Relaxed structures from a DFT study of one Hf atom on free-standing monolayer 1H-WS2 with two S vacancies, one in each face and as close as they can be

They can include metastable forms and reference structures, such as a clean host or a free molecule. Learned potentials proposed many of the starting structures, and made any amorphous part.

A slab (HfS52W27, net moment 2 μB), relaxed in r2SCAN+rVV10:
80
Lattice="14.2655 8.2362 0 -14.2655 8.2362 0 0 0 17" pbc="T T F"
S -1.547 2.755 6.725
S 1.545 2.753 6.726
S -11.13 8.233 6.726
S 11.127 8.233 6.724
S -1.592 13.791 6.725
S 1.59 13.791 6.725
S -4.747 2.762 6.77
S 4.744 2.762 6.77
S -9.509 5.512 6.771
S -6.336 5.512 6.78
S -3.166 5.502 6.776
S -0.001 5.517 6.771
S 3.163 5.501 6.776
S 6.334 5.512 6.78
S 9.507 5.512 6.771
S -7.94 8.26 6.776
S -4.757 8.259 6.786
S -1.588 8.265 6.78
S 1.586 8.265 6.78
S 4.754 8.259 6.786
S 7.938 8.26 6.776
S -6.346 11 6.78
S -3.164 11.016 6.776
S -0.001 11.016 6.77
S 3.161 11.016 6.776
S 6.343 11 6.78
W -1.511 0.895 8.256
W 1.507 0.894 8.258
W -6.333 3.678 8.34
W -3.15 3.655 8.324
W -0.001 3.654 8.304
W 3.148 3.655 8.324
W 6.331 3.678 8.34
W -11.122 6.443 8.304
W -7.931 6.43 8.337
W -4.749 6.421 8.344
W -1.585 6.425 8.337
W 1.583 6.425 8.337
W 4.747 6.421 8.344
W 7.929 6.429 8.337
W 11.12 6.443 8.303
W -9.547 9.17 8.324
W -6.352 9.171 8.344
W -3.169 9.184 8.344
W -0.001 9.184 8.34
W 3.166 9.184 8.344
W 6.35 9.171 8.344
W 9.545 9.17 8.323
W -4.753 11.922 8.337
W 4.751 11.923 8.337
W -1.572 11.953 8.324
W 1.57 11.953 8.324
W -0.001 14.753 8.257
S -1.532 2.667 9.88
S 1.529 2.668 9.88
S -4.736 2.756 9.889
S 4.733 2.756 9.889
S -9.533 5.526 9.883
S -6.341 5.51 9.902
S -3.158 5.486 9.897
S -0.001 5.489 9.883
S 3.156 5.486 9.897
S 6.339 5.511 9.903
S 9.531 5.526 9.883
S -11.212 8.262 9.88
S -7.957 8.261 9.897
S -4.756 8.259 9.903
S -1.584 8.261 9.902
S 1.582 8.261 9.902
S 4.754 8.259 9.903
S 7.955 8.261 9.896
S 11.21 8.262 9.88
S -6.344 11.005 9.903
S -3.154 11.03 9.896
S -0.001 11.028 9.889
S 3.152 11.03 9.897
S 6.342 11.005 9.902
S -1.526 13.848 9.88
S 1.524 13.848 9.88
Hf -0.005 0.024 10.276

A slab (HfS52W27, net moment 2 μB), relaxed in r2SCAN+rVV10:
80
Lattice="14.2655 8.2362 0 -14.2655 8.2362 0 0 0 17" pbc="T T F"
S -4.69 2.806 6.29
S -9.495 5.511 6.307
S -6.327 5.508 6.307
S -3.144 5.524 6.305
S 0.024 5.469 6.33
S 3.17 5.459 6.324
S 6.339 5.486 6.316
S 9.5 5.49 6.283
S 1.606 8.239 6.298
S 4.766 8.245 6.312
S 7.896 8.209 6.271
S -11.178 8.251 6.323
S -7.937 8.252 6.312
S -4.748 8.264 6.301
S -1.564 8.252 6.295
S 11.157 8.25 6.32
S -9.515 10.976 6.328
S -6.318 10.995 6.315
S -3.151 11.018 6.285
S 0.036 11 6.279
S 3.188 11.005 6.291
S 6.356 10.985 6.3
S -1.426 13.822 6.26
S 1.594 13.815 6.287
S 1.544 2.618 6.356
S -1.551 2.691 6.413
W 9.471 9.155 7.786
W -1.537 11.935 7.829
W 1.603 11.931 7.847
W -3.122 14.597 7.792
W 0.036 3.645 7.919
W 3.16 3.621 7.893
W -6.317 3.664 7.86
W -3.139 3.721 7.891
W -11.09 6.425 7.871
W -7.913 6.42 7.872
W -4.739 6.436 7.864
W -1.564 6.431 7.87
W 1.602 6.416 7.876
W 4.758 6.403 7.879
W 7.927 6.402 7.872
W -12.788 9.013 7.907
W -9.525 9.152 7.885
W -6.336 9.163 7.872
W -3.148 9.184 7.854
W 0.023 9.174 7.851
W 3.18 9.174 7.863
W 6.357 9.169 7.866
W -7.914 11.9 7.882
W -4.72 11.918 7.868
W 4.77 11.912 7.864
W 0.085 14.794 7.854
Hf 12.734 9.049 8.136
S -4.71 2.737 9.408
S -9.497 5.502 9.432
S -6.319 5.498 9.425
S 0.028 5.521 9.444
S 3.17 5.476 9.441
S 6.338 5.488 9.441
S -3.161 5.556 9.441
S -11.162 8.234 9.449
S -7.925 8.244 9.44
S -4.735 8.267 9.425
S -1.562 8.271 9.418
S 1.597 8.26 9.425
S 4.759 8.252 9.426
S -9.504 10.976 9.445
S -6.313 10.993 9.432
S -3.114 11.017 9.412
S 0.023 11.014 9.402
S 3.175 11.013 9.422
S 6.356 11.003 9.427
S -1.481 13.805 9.364
S 1.565 13.796 9.416
S 1.562 2.636 9.462
S -1.58 2.907 9.528
S 9.514 5.523 9.514
S 7.931 8.202 9.5
W 10.372 7.81 9.76
S 12.171 8.518 10.74

A slab (HfS52W27, net moment 2 μB), relaxed in r2SCAN+rVV10:
80
Lattice="14.2655 8.2362 0 -14.2655 8.2362 0 0 0 17" pbc="T T F"
S -1.548 2.98 5.844
S 10.957 8.108 5.88
S 9.481 10.975 6.108
S -4.781 13.699 6.145
S 1.595 2.642 6.161
S -9.509 5.508 6.234
S -6.334 5.512 6.203
S -3.167 5.544 6.164
S 0.044 5.521 6.19
S 3.169 5.486 6.216
S 6.332 5.499 6.205
S -11.142 8.237 6.205
S -7.924 8.245 6.223
S -4.731 8.269 6.226
S -1.56 8.269 6.237
S 1.587 8.267 6.249
S 4.743 8.251 6.226
S 7.919 8.252 6.169
S -9.502 10.981 6.21
S -6.332 10.982 6.215
S -3.108 11.029 6.235
S 3.151 11.018 6.25
S 6.323 10.995 6.207
S -1.463 13.845 6.234
S 1.565 13.825 6.245
S -0.01 11.036 6.269
Hf -1.488 0.926 7.058
W -3.162 3.619 7.625
W 9.609 9.145 7.637
W 0.024 3.6 7.664
W -6.318 3.655 7.736
W 7.951 6.42 7.735
W 11.115 6.434 7.687
W -12.765 9.041 7.725
W 3.162 3.63 7.758
W 6.347 3.67 7.772
W -11.096 6.438 7.799
W -7.912 6.416 7.784
W -4.734 6.412 7.762
W -1.567 6.393 7.757
W 1.592 6.404 7.786
W 4.756 6.409 7.779
W -9.519 9.158 7.78
W -6.332 9.161 7.786
W -3.146 9.182 7.797
W 0.006 9.181 7.818
W 3.175 9.174 7.807
W 6.359 9.16 7.761
W -4.734 11.914 7.761
W 4.761 11.915 7.794
W -1.575 11.999 7.811
W 1.575 11.957 7.817
W 0.07 14.843 7.823
S -1.592 2.404 9.085
S 9.591 10.925 9.231
S 1.526 2.638 9.272
S 4.751 2.753 9.331
S -3.143 5.403 9.273
S -0.005 5.402 9.295
S -6.305 5.473 9.322
S 3.169 5.46 9.335
S 6.369 5.513 9.323
S 9.554 5.537 9.278
S -7.926 8.248 9.347
S -4.736 8.237 9.341
S 4.785 8.242 9.345
S -11.169 8.271 9.334
S 8.037 8.265 9.261
S -6.324 11.005 9.335
S 6.379 10.985 9.326
S -9.493 5.51 9.356
S -1.577 8.217 9.35
S 1.592 8.236 9.365
S -3.154 11.037 9.353
S -0.011 11.042 9.373
S 3.173 11.016 9.367
S 1.568 13.827 9.369
W 12.131 8.117 9.468
S -1.506 14.022 9.458
S 10.848 8.252 11.156

A slab (HfS52W27, net moment 2 μB), relaxed in r2SCAN+rVV10:
80
Lattice="14.2655 8.2362 0 -14.2655 8.2362 0 0 0 17" pbc="T T F"
S -4.717 2.744 6.833
S -1.489 2.707 6.841
S -6.332 5.505 6.848
W -13.684 8.061 6.792
S 7.953 8.241 6.83
S 11.169 8.22 6.794
S 4.762 8.258 6.847
S 3.15 11.025 6.845
S 6.354 10.998 6.832
S -4.76 13.719 6.848
S 1.544 13.862 6.81
S 4.738 2.761 6.931
S -9.518 5.517 6.87
S -3.142 5.479 6.851
S 0.018 5.505 6.888
S 3.176 5.495 6.898
S 6.336 5.492 6.867
S -4.752 8.239 6.861
S -11.168 8.251 6.921
S -7.954 8.265 6.892
S -1.58 8.254 6.86
S 1.588 8.256 6.86
S -6.351 10.986 6.874
S -3.169 10.99 6.867
S -0.012 11.004 6.869
S -1.573 13.721 6.872
S 1.586 2.728 6.99
W 12.81 9.035 8.305
W -3.125 3.626 8.4
W -6.315 3.662 8.394
W -7.918 6.413 8.425
W -4.736 6.398 8.412
W -1.579 6.427 8.423
W 1.595 6.443 8.445
W 4.768 6.443 8.429
W 7.934 6.421 8.406
W 9.561 9.144 8.384
W -6.331 9.153 8.433
W -3.169 9.159 8.424
W 0.004 9.175 8.424
W 3.176 9.188 8.408
W 6.366 9.168 8.394
W -4.756 11.901 8.427
W -1.593 11.899 8.449
W 1.561 11.948 8.415
W 4.763 11.909 8.401
W -3.161 14.642 8.401
W -0.005 3.701 8.487
W 3.196 3.709 8.514
W 6.347 3.675 8.454
W -11.096 6.405 8.471
W -9.514 9.172 8.504
W -0.088 14.641 8.475
Hf 1.59 0.99 8.823
S -1.538 2.624 9.944
S -4.72 2.73 9.949
S 11.206 8.226 9.931
S -6.319 5.479 9.97
S -3.151 5.46 9.971
S 6.359 5.529 9.991
S 9.509 5.511 9.969
S -0.014 5.562 10.01
S 3.2 5.577 10.023
S -7.889 8.235 10.01
S -4.741 8.223 9.984
S -1.582 8.256 9.988
S 1.601 8.283 9.989
S 4.778 8.287 9.97
S 7.968 8.257 9.954
S -6.325 10.986 10.001
S -3.182 10.981 9.999
S 0.013 11.003 9.992
S 3.159 11.021 9.965
S 6.363 10.991 9.956
S 4.782 13.7 9.985
S 1.551 13.778 10.009
S 4.784 2.775 10.051
S -1.662 13.751 10.053
S 1.568 2.995 10.209
S -10.959 8.126 10.179

A slab (HfS52W27, net moment 2 μB), relaxed in r2SCAN+rVV10:
80
Lattice="14.2655 8.2362 0 -14.2655 8.2362 0 0 0 17" pbc="T T F"
S -1.656 2.919 5.945
Hf -0.579 0.755 6.05
S 1.49 2.566 6.121
S -3.237 5.556 6.148
S -6.401 5.514 6.23
S -0.015 5.499 6.155
S 3.15 5.452 6.205
S 6.35 5.509 6.246
S 9.544 5.547 6.224
S 1.574 8.233 6.22
S 4.744 8.231 6.24
S -4.796 8.282 6.219
S -1.606 8.265 6.201
S 7.947 8.267 6.239
S -9.532 10.958 6.238
S -6.354 11.009 6.239
S -3.167 11.038 6.233
S -0.004 11.006 6.239
S 9.412 11.001 6.16
S -11.168 8.201 6.269
S -7.977 8.248 6.26
S 3.144 10.985 6.253
S 6.29 10.977 6.252
S 4.719 13.729 6.274
S 1.561 13.774 6.267
S -1.491 13.861 6.255
S 11.402 8.447 6.677
W -0.057 3.603 7.644
W -3.284 3.686 7.673
W -1.617 6.393 7.723
W 3.103 3.6 7.75
W 6.318 3.669 7.796
W -7.957 6.418 7.821
W -4.786 6.435 7.762
W 1.553 6.369 7.753
W 4.728 6.391 7.786
W 7.959 6.445 7.803
W -12.778 9.001 7.804
W -9.569 9.149 7.828
W -0.017 9.149 7.778
W 3.151 9.137 7.801
W 6.334 9.14 7.81
W -6.371 9.176 7.801
W -3.188 9.178 7.772
W 9.509 9.238 7.767
W -4.757 11.938 7.794
W -1.568 11.94 7.801
W 1.567 11.903 7.82
W 4.724 11.89 7.825
W 7.888 11.907 7.786
W -3.098 14.63 7.847
W 3.133 14.639 7.849
W 0.079 14.744 7.909
W 12.61 8.396 8.928
S -1.701 2.59 9.113
S 1.439 2.652 9.271
S -4.747 2.765 9.332
S 4.689 2.762 9.349
S -0.059 5.399 9.264
S 3.117 5.428 9.317
S -3.192 5.472 9.284
S 6.335 5.508 9.345
S -1.609 8.211 9.313
S 1.55 8.191 9.337
S -4.767 8.254 9.341
S -3.168 11.007 9.345
S -6.346 5.503 9.352
S 9.541 5.542 9.374
S -11.185 8.213 9.434
S 4.737 8.211 9.361
S -7.956 8.257 9.38
S 7.986 8.267 9.367
S -6.353 11.012 9.359
S -0.025 10.97 9.359
S 3.142 10.959 9.381
S 6.327 10.973 9.369
S 1.562 13.734 9.428
S 4.744 13.717 9.395
S -1.543 13.781 9.427
S 12.49 8.211 11.055

A slab (HfS52W27, net moment 2 μB), relaxed in r2SCAN+rVV10:
80
Lattice="14.2655 8.2362 0 -14.2655 8.2362 0 0 0 17" pbc="T T F"
S 1.647 3.2 6.737
S -1.858 13.526 6.76
S -4.673 2.712 6.944
S 4.769 2.809 6.941
S -9.405 5.445 6.857
S -3.13 5.447 6.938
S -6.302 5.467 6.935
S 6.335 5.538 6.933
S 9.431 5.467 6.934
S -0.008 5.626 6.924
S 3.234 5.701 6.908
S -11.228 8.207 6.944
S -7.974 8.24 6.937
S -4.799 8.179 6.931
S -1.613 8.255 6.928
S 1.601 8.319 6.933
S 4.802 8.348 6.93
S 8.002 8.252 6.934
S -3.286 10.875 6.91
S -6.377 10.958 6.933
S -0.041 10.967 6.938
S 6.396 10.993 6.934
S 3.144 11.059 6.939
S 1.478 13.872 6.931
S -1.452 2.639 6.962
S 11.291 8.199 6.981
W -1.302 0.796 8.499
Hf 1.793 1.661 8.501
W -6.278 3.645 8.498
W -3.08 3.604 8.499
W 6.341 3.691 8.499
W 0.003 3.824 8.499
W 3.288 3.93 8.499
W -7.903 6.386 8.498
W -4.732 6.362 8.498
W 7.909 6.425 8.498
W -1.589 6.454 8.498
W 1.611 6.513 8.498
W 4.79 6.541 8.498
W -6.375 9.121 8.498
W -3.237 9.099 8.498
W 9.614 9.121 8.498
W -9.533 9.199 8.499
W -0.017 9.168 8.498
W 3.192 9.237 8.498
W 6.412 9.187 8.498
W -1.726 11.734 8.498
W -4.809 11.856 8.498
W 1.534 11.941 8.498
W 4.794 11.914 8.498
W -0.509 14.137 8.499
W 3.404 14.501 8.498
W -3.225 14.555 8.499
W 1.157 15.722 8.499
S -1.453 2.639 10.035
S 11.29 8.199 10.017
S -4.673 2.712 10.053
S 4.77 2.809 10.057
S -9.405 5.444 10.14
S -3.13 5.447 10.059
S -6.302 5.467 10.062
S 6.335 5.538 10.064
S 9.431 5.467 10.063
S -0.008 5.627 10.073
S 3.234 5.702 10.089
S -11.228 8.205 10.054
S -7.974 8.239 10.06
S -4.799 8.179 10.066
S -1.613 8.255 10.068
S 1.601 8.319 10.063
S 4.802 8.348 10.067
S 8.002 8.252 10.063
S -3.286 10.875 10.087
S -6.377 10.958 10.064
S -0.041 10.967 10.058
S 6.396 10.993 10.062
S 3.144 11.059 10.057
S 1.478 13.871 10.066
S -1.858 13.526 10.237
S 1.647 3.203 10.263
